Relaxed surfaces of MgAlCrS4 (Imma)

Miller indices refer to the conventional cell with roughly a = 7.2 Å, b = 7.3 Å, c = 10.2 Å. A slab's termination, or an adsorbate's site, needn't be the most stable one. Unless it was free, the lattice is the bulk crystal's, which may come from another functional.

A (001) slab (8 Al, 8 Cr, 8 Mg and 32 S atoms), relaxed in r2SCAN with the first 26 atoms held:
56
Lattice="7.2222 0 0 0 14.3387 0 0 0 24.4987" pbc="T T F"
S 5.417 1.964 10.829
S 5.417 5.206 10.829
S 5.417 9.133 10.829
S 5.417 12.375 10.829
Cr 0 3.585 10.961
Cr 3.611 3.585 10.961
Cr 0 10.754 10.961
Cr 3.611 10.754 10.961
S 1.806 1.964 11.092
S 1.806 5.206 11.092
S 1.806 9.133 11.092
S 1.806 12.375 11.092
Mg 5.417 0 12.249
Mg 5.417 7.169 12.249
S 0.177 3.585 13.383
S 3.434 3.585 13.383
S 0.177 10.754 13.383
S 3.434 10.754 13.383
Al 1.806 1.792 13.505
Al 1.806 5.377 13.505
Al 1.806 8.962 13.505
Al 1.806 12.546 13.505
S 0.177 0 13.627
S 3.434 0 13.627
S 0.177 7.169 13.627
S 3.434 7.169 13.627
S 3.381 7.757 7.9
Mg 2.03 9.732 7.879
S 3.66 0.257 8.139
S 6.719 7.029 8.073
S 6.851 14.337 8.063
S 3.875 3.706 8.404
S 7.099 10.508 8.43
S 3.942 11.004 8.431
S 0.024 3.413 8.499
Al 5.397 1.841 8.557
Al 5.712 5.045 8.595
Al 5.337 8.889 8.565
Al 5.135 13 8.654
Mg 1.647 0.035 9.493
Mg 1.633 7.063 9.482
Mg 5.559 3.585 14.796
Mg 5.426 10.755 14.938
Cr 3.534 0.002 15.911
Cr 7.137 0.022 15.913
Cr 7.137 7.147 15.913
Cr 3.534 7.167 15.911
S 1.718 8.716 15.931
S 1.718 12.792 15.932
S 1.761 1.682 15.963
S 1.762 5.487 15.963
S 5.368 8.645 16.199
S 5.367 12.863 16.2
S 5.172 1.728 16.329
S 5.174 5.443 16.329
Mg 3.268 3.583 16.423

A (110) slab (8 Al, 8 Cr, 8 Mg and 32 S atoms), relaxed in r2SCAN with the first 26 atoms held:
56
Lattice="10.1765 0 0 0 10.1787 0 0 0 24.4962" pbc="T T F"
S 7.6 2.667 10.851
S 5.303 4.958 10.854
S 2.512 7.756 10.851
S 0.214 10.047 10.854
Cr 2.638 0 10.976
Al 5.182 2.545 10.976
Cr 7.726 5.089 10.976
Al 0.093 7.634 10.976
S 5.061 0.132 11.098
S 2.763 2.422 11.101
S 10.149 5.221 11.098
S 7.852 7.512 11.101
Mg 9.007 1.289 12.248
Mg 3.919 6.378 12.248
S 2.777 0.132 13.398
S 5.075 2.422 13.395
S 7.865 5.221 13.398
S 10.163 7.512 13.395
Cr 5.2 0 13.52
Al 2.656 2.545 13.52
Cr 0.112 5.089 13.52
Al 7.745 7.634 13.52
S 0.238 2.667 13.645
S 2.535 4.958 13.642
S 5.326 7.756 13.645
S 7.624 10.047 13.642
Mg 2.912 2.248 8.124
S 7.956 0.237 8.189
S 0.17 2.334 8.178
S 2.824 4.999 8.205
S 4.923 7.385 8.177
S 5.275 2.625 8.505
S 7.621 4.859 8.484
S 0.305 7.722 8.481
S 2.541 10.06 8.508
Al 7.904 2.511 8.611
Cr 5.214 5.031 8.563
Al 2.649 7.432 8.608
Cr 0.135 10.125 8.561
Mg 6.427 8.906 9.464
Mg 1.241 3.9 9.694
Mg 1.509 8.989 14.802
Mg 6.499 3.817 15.032
Al 0.101 2.343 15.889
Cr 2.615 5.036 15.935
Al 5.022 7.6 15.885
Cr 7.712 10.121 15.933
S 2.445 2.633 16.015
S 0.208 4.97 15.988
S 7.652 7.714 15.992
S 5.305 9.948 16.012
S 8.003 2.296 16.32
S 4.971 5.327 16.307
S 2.58 7.423 16.318
S 10.102 10.089 16.291
Mg 10.015 7.337 16.372

A (001) slab (4 Al, 4 Cr, 4 Mg and 16 S atoms, net moment 0.2 μB), relaxed in r2SCAN with the first 14 atoms held:
28
Lattice="7.1694 0 0 0 7.2222 0 0 0 23.3414" pbc="T T F"
Mg 0 1.806 9.672
S 1.964 5.417 10.829
S 5.206 5.417 10.829
Cr 3.585 0 10.961
Cr 3.585 3.611 10.961
S 1.964 1.806 11.092
S 5.206 1.806 11.092
Mg 0 5.417 12.249
S 3.585 0.177 13.383
S 3.585 3.434 13.383
Al 1.792 1.806 13.505
Al 5.377 1.806 13.505
S 0 0.177 13.627
S 0 3.434 13.627
S 0 3.804 8.166
S 0 7.029 8.166
S 3.585 3.97 8.256
S 3.585 6.864 8.256
Al 1.627 5.417 8.596
Al 5.542 5.417 8.596
Mg 3.585 1.806 8.841
Mg 3.585 5.417 15.054
Cr 0 0.012 15.908
S 1.631 1.806 15.876
S 5.538 1.806 15.876
Cr 0 3.599 15.908
S 1.514 5.417 16.227
S 5.655 5.417 16.227

A (211) slab (16 Al, 16 Cr, 16 Mg and 64 S atoms), relaxed in r2SCAN with the first 44 atoms held:
112
Lattice="12.4807 0 0 -4.122 13.7904 0 0 0 26.5737" pbc="T T F"
Cr 4.151 3.075 11.1
Al 3.12 6.523 11.1
Al 9.361 6.523 11.1
Cr 2.09 9.97 11.1
Al 1.059 13.418 11.1
Al 7.299 13.418 11.1
Mg 8.295 2.454 11.477
Mg 6.234 9.349 11.477
S 5.088 5.241 11.679
S 3.027 12.136 11.679
S 6.024 1.754 11.904
S 3.963 8.649 11.904
S -0.017 1.633 11.977
S -1.152 5.419 11.972
S -2.078 8.528 11.977
S -3.213 12.314 11.972
Cr 2.061 0.559 12.631
Cr 0 7.454 12.631
S 3.213 2.595 13.289
S 2.078 6.38 13.284
S 1.152 9.49 13.289
S 0.017 13.276 13.284
S 8.518 6.26 13.358
S 6.457 13.155 13.358
S 9.453 2.773 13.582
S 7.392 9.668 13.582
Mg 6.247 5.559 13.784
Mg 4.186 12.455 13.784
Al 5.181 1.491 14.162
Al 11.422 1.491 14.162
Cr 10.391 4.939 14.162
Al 3.12 8.386 14.162
Al 9.361 8.386 14.162
Cr 8.33 11.834 14.162
Mg 2.055 4.318 14.54
Mg -0.006 11.213 14.54
S 0.909 0.209 14.741
S -1.152 7.104 14.741
S 7.149 0.387 15.034
S 6.223 3.497 15.039
S -0.217 3.618 14.966
S 5.088 7.283 15.034
S 4.162 10.392 15.039
S -2.278 10.513 14.966
S 2.363 3.032 6.882
S 0.302 9.927 6.882
S 8.642 2.526 7.047
S 6.581 9.421 7.047
S 7.453 5.893 7.422
S 5.392 12.788 7.422
Mg 6.579 1.769 7.819
Mg 4.518 8.665 7.819
Cr 10.305 1.172 8.136
Cr 8.244 8.067 8.136
Al 9.223 4.501 8.196
Al 7.162 11.396 8.196
Al 3.277 4.309 8.346
Al 1.216 11.204 8.346
Mg 1.702 1.44 8.526
S 11.253 3.356 8.495
Mg -0.359 8.335 8.526
S 9.192 10.251 8.495
S 4.082 6.495 8.745
S 2.021 13.39 8.745
S 10.222 6.819 8.777
S 8.161 13.715 8.777
S 5.291 3.444 8.969
S 3.23 10.339 8.969
Cr 6.277 5.565 9.527
Cr 4.216 12.461 9.527
S 9.4 0.704 10.218
S 7.339 7.599 10.218
S 8.287 4.534 10.304
S 6.226 11.43 10.304
S 3.199 0.923 10.444
S 2.212 4.35 10.367
S 1.138 7.818 10.444
S 0.151 11.245 10.367
Mg -0.189 3.678 10.651
Mg -2.25 10.573 10.651
Cr 8.258 2.387 15.771
Cr 6.197 9.282 15.771
S 4.281 1.256 16.426
S 10.379 1.363 16.409
S 9.414 4.427 16.351
S 2.22 8.151 16.426
S 8.318 8.258 16.409
S 7.353 11.322 16.351
S 3.238 4.571 16.648
S 1.177 11.466 16.648
Mg 1.935 0.677 17.051
Al -0.923 3.445 17.144
Al 5.341 3.373 17.14
Mg -0.126 7.573 17.051
Al -2.984 10.34 17.144
Al 3.28 10.268 17.14
Mg 7.928 6.063 17.326
Cr 4.091 6.791 17.316
Mg 5.867 12.958 17.326
Cr 2.03 13.686 17.316
S 7.135 2.047 17.878
S 5.074 8.942 17.878
S -0.466 5.431 18.195
S 5.878 5.357 18.199
S -2.527 12.326 18.195
S 3.817 12.252 18.199
S 0.771 2.448 18.269
S -1.29 9.343 18.269
Cr 1.703 4.695 18.417
Cr -0.358 11.591 18.417
S 2.899 6.302 19.274
S 0.838 13.197 19.274

A (103) slab (16 Al, 16 Cr, 16 Mg and 64 S atoms), relaxed in r2SCAN with the first 44 atoms held:
112
Lattice="7.2222 0 0 0 23.7951 0 0 0 26.5872" pbc="T T F"
Cr 0 5.417 11.104
Cr 3.611 5.417 11.104
Al 1.806 11.366 11.104
Cr 0 17.315 11.104
Cr 3.611 17.315 11.104
Al 5.417 23.264 11.104
Mg 1.806 1.626 11.472
Mg 5.417 13.523 11.472
S 5.417 3.896 11.679
S 1.806 15.793 11.679
S 1.806 4.008 11.916
S 5.417 15.906 11.916
S 0.177 9.798 11.981
S 3.434 9.798 11.981
S 3.788 21.696 11.981
S 7.045 21.696 11.981
Al 1.806 8.126 12.637
Al 5.417 20.023 12.637
S 0.177 6.453 13.294
S 3.434 6.453 13.294
S 3.788 18.351 13.294
S 7.045 18.351 13.294
S 5.417 0.346 13.359
S 1.806 12.243 13.359
S 1.806 0.458 13.596
S 5.417 12.356 13.596
Mg 5.417 2.728 13.802
Mg 1.806 14.626 13.802
Al 1.806 4.886 14.171
Cr 0 10.834 14.171
Cr 3.611 10.834 14.171
Al 5.417 16.783 14.171
Cr 0 22.732 14.171
Cr 3.611 22.732 14.171
Mg 5.417 7.043 14.539
Mg 1.806 18.94 14.539
S 1.806 9.313 14.745
S 5.417 21.211 14.745
S 0.177 3.318 15.048
S 3.434 3.318 15.048
S 5.417 9.426 14.983
S 3.788 15.215 15.048
S 7.045 15.215 15.048
S 1.806 21.323 14.983
S 4.162 7.075 6.845
S 0.551 18.972 6.845
S 1.731 1.237 7.124
S 5.342 13.135 7.124
S 5.317 1.486 7.454
S 1.706 13.383 7.454
Mg 1.672 3.46 7.839
Mg 5.284 15.358 7.839
Cr 3.513 0.031 8.155
Cr 7.14 0.09 8.169
Cr 7.125 11.928 8.155
Cr 3.529 11.988 8.169
Al 5.095 5.867 8.34
Al 1.484 17.765 8.34
Mg 3.082 8.367 8.545
S 5.228 10.335 8.505
Mg 6.693 20.265 8.545
S 1.617 22.233 8.505
S 6.929 4.471 8.78
S 1.768 10.443 8.819
S 3.318 16.369 8.781
S 5.379 22.341 8.819
S 3.639 4.222 8.99
S 0.028 16.12 8.99
Al 5.355 2.646 9.522
Al 1.743 14.543 9.522
S 3.774 0.998 10.283
S 7.014 1.094 10.259
S 0.163 12.896 10.283
S 3.403 12.991 10.259
S 5.395 6.896 10.37
S 1.862 6.98 10.446
S 1.784 18.793 10.37
S 5.473 18.878 10.446
Mg 5.455 9.384 10.692
Mg 1.844 21.282 10.692
Al 1.75 1.707 15.836
Al 5.361 13.605 15.836
S 3.396 0.022 16.373
S 1.824 5.812 16.405
S 3.8 11.813 16.442
S 7.007 11.919 16.373
S 5.435 17.71 16.405
S 0.189 23.711 16.442
S 5.365 5.86 16.601
S 1.754 17.757 16.601
Mg 2.083 8.196 17.022
Mg 5.694 20.093 17.022
Cr 3.559 4.257 17.147
Al 5.526 10.129 17.145
Cr 7.17 16.155 17.147
Al 1.915 22.027 17.145
Mg 5.413 0.928 17.315
Mg 1.802 12.826 17.315
Cr 7.208 4.434 17.358
Cr 3.597 16.331 17.358
S 1.795 2.874 17.89
S 5.406 14.771 17.891
S 0.085 9.06 18.131
S 3.696 20.957 18.131
S 5.331 3.101 18.153
S 1.72 14.999 18.153
Al 5.943 7.271 18.339
S 4.115 8.741 18.348
Al 2.332 19.168 18.339
S 0.504 20.638 18.348
S 7.101 5.692 19.355
S 3.49 17.59 19.355
